Relaxed structures: Fm-3m CaF2(111) on R3m ZrCl2(0001)

3 cells of CaF2(111) on 4 of ZrCl2(0001), with [11-2] along [1-210]; the film is strained by +2.0% and +2.0% in the plane and −1.9% along its normal. The learned potential PET-MAD placed the film on the substrate, for up to three pairs of terminations. DFT then relaxed up to 6 Å on each side of the interface, with the rest of the substrate held and the rest of the film rigid, and the same atoms of each slab alone.

The interface (18 Ca, 32 Cl, 36 F and 16 Zr atoms), relaxed in r2SCAN+rVV10:
102
Lattice="6.7778 0 0 -3.3889 5.8697 0 0 0 56" pbc="T T F"
Cl 1.695 0.977 6.654
Cl 5.084 0.977 6.654
Cl 0 3.912 6.654
Cl 3.389 3.912 6.654
Zr -0.001 0 8.371
Zr 3.388 0 8.371
Zr -1.695 2.935 8.371
Zr 1.694 2.935 8.371
Cl 1.695 0.978 10.085
Cl 5.083 0.978 10.085
Cl 0 3.913 10.085
Cl 3.389 3.913 10.085
Cl 0 0 13.108
Cl 3.389 0 13.108
Cl -1.694 2.935 13.108
Cl 1.694 2.935 13.108
Zr 0 1.957 14.822
Zr 3.389 1.957 14.822
Zr -1.694 4.891 14.822
Zr 1.694 4.891 14.822
Cl 0 0 16.537
Cl 3.389 0 16.537
Cl -1.694 2.935 16.537
Cl 1.694 2.935 16.537
Cl 0 1.957 19.583
Cl 3.389 1.957 19.583
Cl -1.694 4.891 19.583
Cl 1.694 4.891 19.583
Zr 1.694 0.978 21.297
Zr 5.083 0.978 21.297
Zr 0 3.913 21.297
Zr 3.389 3.913 21.297
Cl 0 1.957 23.011
Cl 3.389 1.957 23.011
Cl -1.694 4.891 23.011
Cl 1.694 4.891 23.011
Cl 1.708 0.997 26.092
Cl 5.098 0.999 26.091
Cl 0.017 3.932 26.091
Cl 3.404 3.933 26.092
Zr 0.014 0.019 27.807
Zr 3.403 0.02 27.804
Zr -1.68 2.958 27.806
Zr 1.713 2.953 27.807
Cl 1.705 0.989 29.523
Cl 5.092 1.007 29.517
Cl 0.027 3.932 29.517
Cl 3.405 3.934 29.533
F 5.745 0.159 32.42
F 2.352 2.139 32.407
F -1.059 4.087 32.418
Ca 1.216 0.171 33.151
Ca 4.604 2.13 33.152
Ca 1.218 4.084 33.152
F 3.476 0.173 33.908
F 0.088 2.13 33.908
F 3.474 4.082 33.919
F 1.217 0.173 35.458
F 4.607 2.126 35.459
F 1.213 4.085 35.459
Ca 3.475 0.172 36.211
Ca 0.086 2.128 36.211
Ca 3.475 4.085 36.213
F 5.735 0.171 36.964
F 2.346 2.128 36.964
F -1.044 4.085 36.964
F 3.475 0.172 38.534
F 0.086 2.128 38.534
F 3.475 4.085 38.534
Ca 5.734 0.172 39.283
Ca 2.345 2.128 39.283
Ca -1.044 4.085 39.283
F 1.215 0.17 40.031
F 4.604 2.127 40.031
F 1.215 4.083 40.031
F 5.734 0.172 41.608
F 2.346 2.128 41.608
F -1.043 4.085 41.608
Ca 1.216 0.172 42.356
Ca 4.605 2.128 42.356
Ca 1.216 4.085 42.356
F 3.474 0.17 43.105
F 0.086 2.127 43.105
F 3.474 4.083 43.105
F 1.216 0.169 44.683
F 4.605 2.125 44.683
F 1.216 4.082 44.683
Ca 3.471 0.17 45.436
Ca 0.082 2.126 45.436
Ca 3.471 4.083 45.436
F 5.734 0.167 46.186
F 2.345 2.124 46.186
F -1.044 4.08 46.186
F 3.481 0.169 47.739
F 0.092 2.125 47.739
F 3.481 4.082 47.739
Ca 5.737 0.166 48.496
Ca 2.348 2.122 48.496
Ca -1.041 4.079 48.496
F 1.22 0.168 49.272
F 4.609 2.124 49.272
F 1.22 4.081 49.272

The strained slab of Fm-3m CaF2(111) alone (18 Ca and 36 F atoms), relaxed in r2SCAN+rVV10:
54
Lattice="6.7778 0 0 -3.3889 5.8697 0 0 0 30.24" pbc="T T F"
F 5.739 0.177 6.669
F 2.35 2.133 6.671
F -1.04 4.09 6.67
Ca 1.219 0.175 7.441
Ca 4.608 2.132 7.442
Ca 1.22 4.089 7.443
F 3.479 0.174 8.204
F 0.089 2.132 8.203
F 3.477 4.088 8.205
F 1.218 0.175 9.75
F 4.607 2.132 9.75
F 1.218 4.088 9.751
Ca 3.476 0.173 10.503
Ca 0.087 2.129 10.503
Ca 3.476 4.086 10.504
F 5.736 0.174 11.255
F 2.346 2.13 11.255
F -1.043 4.087 11.255
F 3.475 0.174 12.833
F 0.086 2.131 12.833
F 3.475 4.087 12.833
Ca 5.734 0.174 13.582
Ca 2.345 2.131 13.582
Ca -1.044 4.087 13.582
F 1.215 0.173 14.33
F 4.604 2.129 14.33
F 1.215 4.086 14.33
F 5.734 0.174 15.907
F 2.345 2.131 15.907
F -1.043 4.087 15.907
Ca 1.216 0.174 16.655
Ca 4.604 2.131 16.655
Ca 1.216 4.087 16.655
F 3.474 0.173 17.404
F 0.086 2.129 17.404
F 3.474 4.086 17.404
F 1.216 0.171 18.982
F 4.605 2.128 18.982
F 1.216 4.084 18.982
Ca 3.471 0.172 19.735
Ca 0.082 2.129 19.735
Ca 3.471 4.085 19.735
F 5.734 0.17 20.485
F 2.345 2.126 20.485
F -1.044 4.083 20.485
F 3.481 0.171 22.038
F 0.092 2.128 22.038
F 3.481 4.084 22.038
Ca 5.737 0.168 22.795
Ca 2.348 2.125 22.795
Ca -1.041 4.082 22.795
F 1.22 0.17 23.571
F 4.609 2.127 23.571
F 1.22 4.083 23.571
